Relaxed structures: Fm-3m CaF2(110) on P-4m2 CdZnTe2(100) [zincblende (110)]

4 cells of CaF2(110) on 3 of CdZnTe2(100), with [1-10] along [011]; the film is strained by +1.8% and +0.0% in the plane and −0.8% along its normal. The learned potential PET-MAD placed the film on the substrate, for up to three pairs of terminations. DFT then relaxed up to 6 Å on each side of the interface, with the rest of the substrate held and the rest of the film rigid, and the same atoms of each slab alone.

The interface (40 Ca, 15 Cd, 80 F, 30 Te and 15 Zn atoms), relaxed in r2SCAN+rVV10:
180
Lattice="4.4305 6.3806 0 -8.861 6.3806 0 0 0 53.76" pbc="T T F"
Te -2.219 4.465 6.683
Te 2.211 4.465 6.683
Te -2.219 10.846 6.683
Cd -4.434 5.92 7.402
Cd -0.004 5.92 7.402
Cd -4.434 12.3 7.402
Te -0.003 1.747 9.048
Zn -2.218 3.23 8.989
Zn 2.213 3.23 8.989
Te -4.434 8.128 9.048
Te -0.003 8.128 9.048
Zn -2.218 9.61 8.989
Cd 0 0 11.252
Te -2.215 4.653 11.252
Te 2.215 4.653 11.252
Cd -4.43 6.381 11.252
Cd 0 6.381 11.252
Te -2.215 11.034 11.252
Te 0 1.727 13.468
Zn -2.215 3.19 13.468
Zn 2.215 3.19 13.468
Te -4.431 8.108 13.468
Te 0 8.108 13.468
Zn -2.215 9.571 13.468
Cd 0 0 15.683
Te -2.215 4.653 15.683
Te 2.215 4.653 15.683
Cd -4.43 6.381 15.683
Cd 0 6.381 15.683
Te -2.215 11.034 15.683
Te 0 1.727 17.898
Zn -2.215 3.19 17.898
Zn 2.215 3.19 17.898
Te -4.431 8.108 17.898
Te 0 8.108 17.898
Zn -2.215 9.571 17.898
Cd 0 0 20.113
Te -2.215 4.653 20.113
Te 2.215 4.653 20.113
Cd -4.43 6.381 20.113
Cd 0 6.381 20.113
Te -2.215 11.034 20.113
Zn -2.217 3.18 22.295
Zn -6.651 9.545 22.293
Zn -2.211 9.547 22.293
Te -0.011 1.697 22.36
Te -4.431 8.083 22.366
Te 0.009 8.077 22.366
Te -2.2 4.732 24.46
Te 2.183 4.667 24.498
Te -2.2 11.051 24.452
Cd -4.42 12.738 24.616
Cd -4.448 6.415 24.664
Cd 0.004 6.49 24.717
Zn -2.259 2.803 26.173
Zn -6.651 9.112 26.227
Zn -2.188 9.475 26.538
Te -0.053 1.621 26.912
Te -4.411 8.046 26.95
Te 0.022 8.048 27.027
F -2.266 10.648 28.057
F -3.529 4.91 29.861
F -1.282 3.268 29.96
Ca -5.66 4.201 29.958
F 3.076 4.888 29.971
F 0.915 6.442 30.013
Ca -3.606 7.119 30.004
Ca 3.092 7.312 30.019
F 0.836 1.82 30.056
Ca 0.853 4.122 30.091
F -5.701 6.442 30.142
F -1.764 8.369 30.119
F -4.587 8.291 31.7
F -2.586 11.154 31.728
F -4.638 3.34 31.849
Ca -2.454 4.096 31.761
Ca -6.926 7.348 31.784
Ca -0.299 7.351 31.752
F 1.947 8.118 31.837
F 1.948 3.343 31.935
F -0.279 4.942 31.869
F -2.493 6.45 31.858
F 4.165 6.524 31.885
Ca -4.787 10.59 31.911
F 0.806 1.765 33.747
F -1.406 3.341 33.741
F -3.629 4.959 33.74
F -5.822 6.536 33.651
F 0.79 6.558 33.724
Ca -3.605 7.342 33.718
F -1.421 8.156 33.704
Ca -1.398 10.515 33.708
Ca 0.787 4.161 33.771
F 2.996 4.991 33.769
Ca 3.014 7.363 33.753
F -3.641 9.735 33.767
F 1.913 3.352 35.629
Ca -2.522 4.157 35.629
F -0.309 4.964 35.628
F -2.518 6.542 35.629
F 4.128 6.542 35.629
Ca -6.952 7.348 35.629
Ca -0.307 7.347 35.629
F -4.74 8.154 35.628
F 1.906 8.154 35.628
F -0.302 9.733 35.629
Ca -4.737 10.538 35.629
F -2.525 11.344 35.628
F 0.798 1.773 37.531
F -1.41 3.352 37.532
Ca 0.801 4.157 37.532
F -3.632 4.964 37.531
F 3.014 4.964 37.531
F -5.841 6.542 37.532
F 0.805 6.542 37.532
Ca -3.629 7.348 37.532
Ca 3.016 7.348 37.532
F -1.417 8.154 37.531
F -3.625 9.733 37.532
Ca -1.414 10.538 37.532
F 1.913 3.352 39.435
Ca -2.522 4.157 39.435
F -0.309 4.964 39.434
F -2.518 6.542 39.435
F 4.128 6.542 39.435
Ca -6.952 7.348 39.435
Ca -0.307 7.347 39.435
F -4.74 8.154 39.434
F 1.906 8.154 39.434
F -0.302 9.733 39.435
Ca -4.737 10.538 39.435
F -2.525 11.344 39.434
F 0.798 1.773 41.337
F -1.41 3.352 41.338
Ca 0.801 4.157 41.338
F -3.632 4.964 41.337
F 3.014 4.964 41.337
F -5.841 6.542 41.338
F 0.805 6.542 41.338
Ca -3.629 7.348 41.338
Ca 3.016 7.348 41.338
F -1.417 8.154 41.337
F -3.625 9.733 41.338
Ca -1.414 10.538 41.338
Ca -2.52 4.157 43.214
Ca -6.95 7.347 43.214
Ca -0.304 7.347 43.214
Ca -4.735 10.538 43.214
F 1.915 3.351 43.251
F -0.303 4.961 43.252
F -2.515 6.542 43.251
F 4.13 6.542 43.251
F -4.734 8.151 43.252
F 1.912 8.151 43.252
F -0.3 9.732 43.251
F -2.518 11.342 43.252
F 0.794 1.777 45.12
F -1.4 3.348 45.117
F -3.636 4.968 45.12
F 3.01 4.968 45.12
F -5.83 6.539 45.117
F 0.815 6.539 45.117
F -1.421 8.158 45.12
F -3.615 9.729 45.117
Ca 0.804 4.156 45.224
Ca -3.626 7.346 45.224
Ca 3.02 7.346 45.224
Ca -1.411 10.536 45.224
Ca -2.516 4.156 46.876
Ca -6.946 7.346 46.876
Ca -0.301 7.346 46.876
Ca -4.731 10.536 46.876
F 1.978 3.302 47.058
F -0.356 5.009 47.058
F -2.453 6.492 47.058
F 4.193 6.492 47.058
F -4.787 8.199 47.058
F 1.859 8.199 47.058
F -0.238 9.683 47.058
F -2.572 11.389 47.058

The strained slab of Fm-3m CaF2(110) alone (40 Ca and 80 F atoms), relaxed in r2SCAN+rVV10:
120
Lattice="4.4305 6.3806 0 -8.861 6.3806 0 0 0 30.24" pbc="T T F"
F 0.744 1.821 6.563
F -1.361 3.311 6.564
F -3.686 5.012 6.563
F 2.959 5.012 6.563
F -5.791 6.501 6.564
F 0.855 6.501 6.564
F -1.471 8.202 6.563
F -3.576 9.691 6.564
Ca 0.799 4.161 6.726
Ca -3.632 7.352 6.726
Ca 3.014 7.352 6.726
Ca -1.417 10.542 6.726
Ca -2.525 4.162 8.39
Ca -6.956 7.352 8.39
Ca -0.31 7.352 8.39
Ca -4.74 10.542 8.39
F 1.915 3.353 8.49
F -0.319 4.971 8.489
F -2.516 6.543 8.49
F 4.13 6.543 8.49
F -4.75 8.161 8.489
F 1.896 8.161 8.489
F -0.301 9.734 8.49
F -2.534 11.351 8.489
F 0.795 1.778 10.359
F -1.418 3.357 10.359
Ca 0.796 4.162 10.393
F -3.636 4.968 10.359
F 3.01 4.968 10.359
F -5.848 6.547 10.359
F 0.798 6.547 10.359
Ca -3.635 7.353 10.393
Ca 3.011 7.353 10.393
F -1.421 8.159 10.359
F -3.633 9.737 10.359
Ca -1.42 10.543 10.393
F 1.906 3.357 12.266
Ca -2.529 4.162 12.266
F -0.317 4.969 12.265
F -2.525 6.548 12.266
F 4.121 6.548 12.266
Ca -6.96 7.353 12.266
Ca -0.314 7.353 12.266
F -4.747 8.159 12.265
F 1.899 8.159 12.265
F -0.31 9.738 12.266
Ca -4.744 10.543 12.266
F -2.532 11.35 12.265
F 0.791 1.779 14.168
F -1.417 3.357 14.169
Ca 0.794 4.162 14.169
F -3.639 4.969 14.168
F 3.006 4.969 14.168
F -5.848 6.548 14.169
F 0.798 6.548 14.169
Ca -3.637 7.353 14.169
Ca 3.009 7.353 14.169
F -1.424 8.159 14.168
F -3.632 9.738 14.169
Ca -1.421 10.543 14.169
F 1.906 3.357 16.072
Ca -2.529 4.162 16.072
F -0.317 4.969 16.071
F -2.525 6.548 16.072
F 4.121 6.548 16.072
Ca -6.96 7.353 16.072
Ca -0.314 7.353 16.072
F -4.747 8.159 16.071
F 1.899 8.159 16.071
F -0.31 9.738 16.072
Ca -4.744 10.543 16.072
F -2.532 11.35 16.071
F 0.791 1.779 17.974
F -1.417 3.357 17.975
Ca 0.794 4.162 17.975
F -3.639 4.969 17.974
F 3.006 4.969 17.974
F -5.848 6.548 17.975
F 0.798 6.548 17.975
Ca -3.637 7.353 17.975
Ca 3.009 7.353 17.975
F -1.424 8.159 17.974
F -3.632 9.738 17.975
Ca -1.421 10.543 17.975
F 1.908 3.357 19.888
Ca -2.527 4.162 19.851
F -0.31 4.966 19.889
F -2.523 6.547 19.888
F 4.123 6.547 19.888
Ca -6.957 7.353 19.851
Ca -0.312 7.353 19.851
F -4.741 8.157 19.889
F 1.905 8.157 19.889
F -0.307 9.737 19.888
Ca -4.742 10.543 19.851
F -2.526 11.347 19.889
F 0.787 1.782 21.757
F -1.407 3.354 21.754
F -3.643 4.973 21.757
F 3.002 4.973 21.757
F -5.838 6.544 21.754
F 0.808 6.544 21.754
F -1.428 8.163 21.757
F -3.622 9.734 21.754
Ca 0.797 4.161 21.86
Ca -3.633 7.351 21.86
Ca 3.012 7.351 21.86
Ca -1.418 10.542 21.86
Ca -2.523 4.161 23.513
Ca -6.954 7.351 23.513
Ca -0.308 7.351 23.513
Ca -4.738 10.542 23.513
F 1.97 3.307 23.695
F -0.363 5.014 23.695
F -2.46 6.498 23.695
F 4.186 6.498 23.695
F -4.794 8.204 23.695
F 1.852 8.204 23.695
F -0.245 9.688 23.695
F -2.579 11.395 23.695
